Relaxed structures: CsAgC2

In CsAgC2, every Cs atom was replaced by K or Rb. Each began in the structure of CsAgC2, and the atoms and the lattice relaxed within its symmetry.

RbAgC2 (P42/mmc), held on the lattice of CsAgC2, relaxed in HSE06 (VASP) (doubtful: two programs disagree under PBEsol):
{"group": "P4_2/mmc", "cell": {"a": 5.295, "c": 8.951}, "sites": [["Ag", "2b", 0.5, 0.5, 0], ["C", "4k", 0.117, 0.5, 0.5], ["Rb", "2e", 0, 0, 0.25]]}
